Relaxed structures: P-3m1 MgI2(01-11) on I41/a SrWO4(101)

3 cells of MgI2(01-11) on 3 of SrWO4(101), with [10-1-1] along [1-3-1]; the film is strained by +4.6% and +4.4% in the plane and −2.3% along its normal. The learned potential PET-MAD placed the film on the substrate, for up to three pairs of terminations. DFT then relaxed up to 6 Å on each side of the interface, with the rest of the substrate held and the rest of the film rigid, and the same atoms of each slab alone.

The interface (36 I, 18 Mg, 96 O, 24 Sr and 24 W atoms), relaxed in r2SCAN+rVV10:
198
Lattice="8.1093 6.5091 0 -8.1093 6.5091 0 0 0 50.4" pbc="T T F"
O -3.767 5.988 6.64
O 1.64 5.988 6.64
O 7.046 5.988 6.64
Sr -5.343 7.894 6.928
Sr 0.063 7.894 6.928
Sr 5.469 7.894 6.928
O -2.048 3.723 7.046
O 3.358 3.723 7.046
O 0.655 10.232 7.046
O 0.711 2.721 7.563
O -1.992 9.23 7.563
O 3.414 9.23 7.563
W -2.703 5.18 7.805
W 2.703 5.18 7.805
W 0 11.689 7.805
O -6.727 6.29 8.124
O -1.321 6.29 8.124
O 4.085 6.29 8.124
O -1.265 1.232 8.917
O -3.968 7.742 8.917
O 1.438 7.742 8.917
W 0.012 2.464 9.162
W -2.691 8.973 9.162
W 2.715 8.973 9.162
O -3.53 4.802 9.361
O 1.876 4.801 9.361
O -0.827 11.311 9.361
O -0.784 3.887 9.894
O 4.622 3.887 9.894
O 1.919 10.396 9.894
O 1.317 1.89 10.241
O -1.386 8.399 10.241
O 4.02 8.399 10.241
Sr -5.407 6.247 10.364
Sr -0.001 6.247 10.364
Sr 5.405 6.247 10.364
Sr -2.703 3.59 11.594
Sr 2.703 3.59 11.594
Sr 0 10.099 11.594
O -1.272 1.473 11.707
O -3.975 7.982 11.707
O 1.431 7.982 11.707
O -7.332 5.978 12.077
O -1.926 5.978 12.077
O 3.48 5.978 12.077
O -4.629 5.083 12.485
O 0.777 5.083 12.485
O 6.183 5.083 12.485
W 0 0.896 12.824
W -2.703 7.406 12.824
W 2.703 7.406 12.824
O 1.272 2.118 13.12
O -1.431 8.628 13.12
O 3.975 8.628 13.12
O -1.272 3.49 13.757
O 4.134 3.49 13.757
O 1.431 9.999 13.757
W -5.406 4.712 14.053
W 0 4.712 14.053
W 5.406 4.712 14.053
O -3.48 7.035 14.392
O 1.926 7.035 14.392
O 7.332 7.035 14.392
O -6.183 6.14 14.8
O -0.777 6.14 14.8
O 4.629 6.14 14.8
O -4.134 4.136 15.171
O 1.272 4.136 15.171
O -1.431 10.645 15.171
Sr -5.406 8.528 15.283
Sr 0 8.528 15.283
Sr 5.406 8.528 15.283
Sr -2.703 5.835 16.512
Sr 2.703 5.835 16.512
Sr 0 12.344 16.512
O -1.272 3.718 16.624
O 4.134 3.718 16.624
O 1.431 10.227 16.624
O 0.777 1.714 16.995
O -1.926 8.223 16.995
O 3.48 8.223 16.995
O -4.629 7.328 17.404
O 0.777 7.328 17.404
O 6.183 7.328 17.404
W 0 3.142 17.742
W -2.703 9.651 17.742
W 2.703 9.651 17.742
O -4.134 4.364 18.038
O 1.272 4.364 18.038
O -1.431 10.873 18.038
O -6.678 5.735 18.675
O -1.272 5.735 18.675
O 4.134 5.735 18.675
W -5.406 6.957 18.971
W 0 6.957 18.971
W 5.406 6.957 18.971
O -0.777 2.771 19.31
O -3.48 9.28 19.31
O 1.926 9.28 19.31
O 1.926 1.876 19.718
O -0.777 8.385 19.718
O 4.629 8.385 19.718
Sr -2.701 4.265 20.144
O -4.157 6.356 20.096
O 1.25 6.368 20.099
O 6.689 6.406 20.076
Sr -0.02 10.763 20.2
Sr 2.727 4.264 20.257
Sr -2.715 8.083 21.367
Sr -0.021 1.555 21.521
O -6.754 5.959 21.545
Sr 2.76 8.108 21.452
O -1.357 5.904 21.559
O 4.205 6.009 21.616
O -1.961 10.424 21.844
O 0.71 3.913 21.862
O -4.518 3.998 21.871
O 0.853 9.503 22.244
O 3.497 2.988 22.416
W -5.399 5.389 22.568
W 0.022 5.393 22.593
W 5.443 5.323 22.719
O 1.331 6.591 22.857
O -4.183 6.669 22.888
O 6.705 6.56 23.017
O -1.831 2.746 23.105
O -1.381 7.997 23.508
W -0.058 9.193 23.768
O 1.519 1.466 23.857
O 3.733 8.295 23.905
W 2.832 2.675 24.043
O -6.019 4.98 24.16
O 4.56 5.044 24.224
O -0.646 5.111 24.187
O -0.774 10.709 24.331
W -2.826 2.384 24.51
O 2.005 4.095 24.623
Sr -2.704 6.346 24.74
O 0.988 8.535 25.012
Sr 2.41 6.476 25.081
Sr 0.116 12.825 25.068
O -4.027 8.631 25.272
O -3.021 3.896 25.509
O 5.878 7.571 25.591
Mg -3.368 8.978 27.149
I -1.125 6.797 27.429
Mg -2.761 4.263 27.51
I -5.11 6.396 27.613
Mg 5.696 7.076 27.603
I -1.183 11.041 27.551
I -0.452 2.565 27.705
I 3.226 8.664 27.791
I 2.93 4.54 27.869
I -2.892 8.772 30.293
I -2.775 4.464 30.422
I 5.409 6.676 30.522
Mg 3.391 4.465 30.736
Mg -4.772 6.611 30.706
Mg 3.398 8.759 30.772
I 1.334 2.248 31.04
I 1.346 6.621 30.983
I 1.354 10.924 30.956
I 3.702 4.431 33.604
I -4.408 6.601 33.604
I 3.702 8.771 33.604
Mg 1.667 2.274 33.855
Mg 1.667 6.613 33.855
Mg 1.667 10.953 33.855
I -0.368 4.457 34.106
I 7.741 6.627 34.106
I -0.368 8.796 34.106
I 1.955 2.262 36.717
I 1.955 6.601 36.717
I 1.955 10.941 36.717
Mg -0.079 0.104 36.968
Mg -0.079 4.443 36.968
Mg -0.079 8.783 36.968
I -2.115 2.287 37.219
I -2.115 6.627 37.219
I -2.115 10.966 37.219
I 0.19 4.451 39.844
I -7.919 6.62 39.844
I 0.19 8.79 39.844
Mg -1.819 2.287 40.084
Mg -1.819 6.626 40.084
Mg -1.819 10.966 40.084
I -3.889 4.458 40.19
I 4.22 6.628 40.19
I -3.889 8.798 40.19
I -1.624 2.286 42.947
I -1.624 6.626 42.947
I -1.624 10.965 42.947
Mg -3.792 4.459 42.995
Mg 4.317 6.629 42.995
Mg -3.792 8.799 42.995
I 2.664 4.458 43.759
I -5.445 6.628 43.759
I 2.664 8.798 43.759

The strained slab of P-3m1 MgI2(01-11) alone (36 I and 18 Mg atoms), relaxed in r2SCAN+rVV10:
54
Lattice="8.1093 6.5091 0 -8.1093 6.5091 0 0 0 30.24" pbc="T T F"
I -1.087 2.25 6.772
I -1.088 6.591 6.77
I -1.088 10.928 6.773
Mg -2.742 4.423 7.541
Mg 5.367 6.591 7.54
Mg -2.744 8.76 7.535
I 3.202 4.428 7.587
I -4.908 6.602 7.585
I 3.203 8.772 7.586
I -2.635 4.429 10.343
I 5.469 6.596 10.341
I -2.637 8.766 10.335
Mg 3.401 4.427 10.445
Mg -4.708 6.6 10.444
Mg 3.402 8.771 10.444
I 1.389 2.259 10.691
I 1.395 6.599 10.689
I 1.392 10.938 10.691
I 3.69 4.421 13.314
I -4.419 6.591 13.314
I 3.69 8.761 13.314
Mg 1.655 2.264 13.566
Mg 1.655 6.603 13.566
Mg 1.655 10.943 13.566
I -0.38 4.447 13.817
I 7.729 6.617 13.817
I -0.38 8.787 13.817
I 1.944 2.252 16.427
I 1.944 6.591 16.427
I 1.944 10.931 16.427
Mg -0.091 0.094 16.679
Mg -0.091 4.433 16.679
Mg -0.091 8.773 16.679
I -2.126 2.278 16.93
I -2.126 6.617 16.93
I -2.126 10.956 16.93
I 0.179 4.441 19.555
I -7.931 6.611 19.555
I 0.179 8.78 19.555
Mg -1.83 2.277 19.795
Mg -1.83 6.616 19.795
Mg -1.83 10.956 19.795
I -3.9 4.449 19.901
I 4.209 6.618 19.901
I -3.9 8.788 19.901
I -1.636 2.276 22.658
Mg -3.804 4.449 22.706
I -1.636 6.616 22.658
Mg 4.305 6.619 22.706
Mg -3.804 8.789 22.706
I -1.636 10.955 22.658
I 2.653 4.448 23.47
I -5.457 6.618 23.47
I 2.653 8.788 23.47
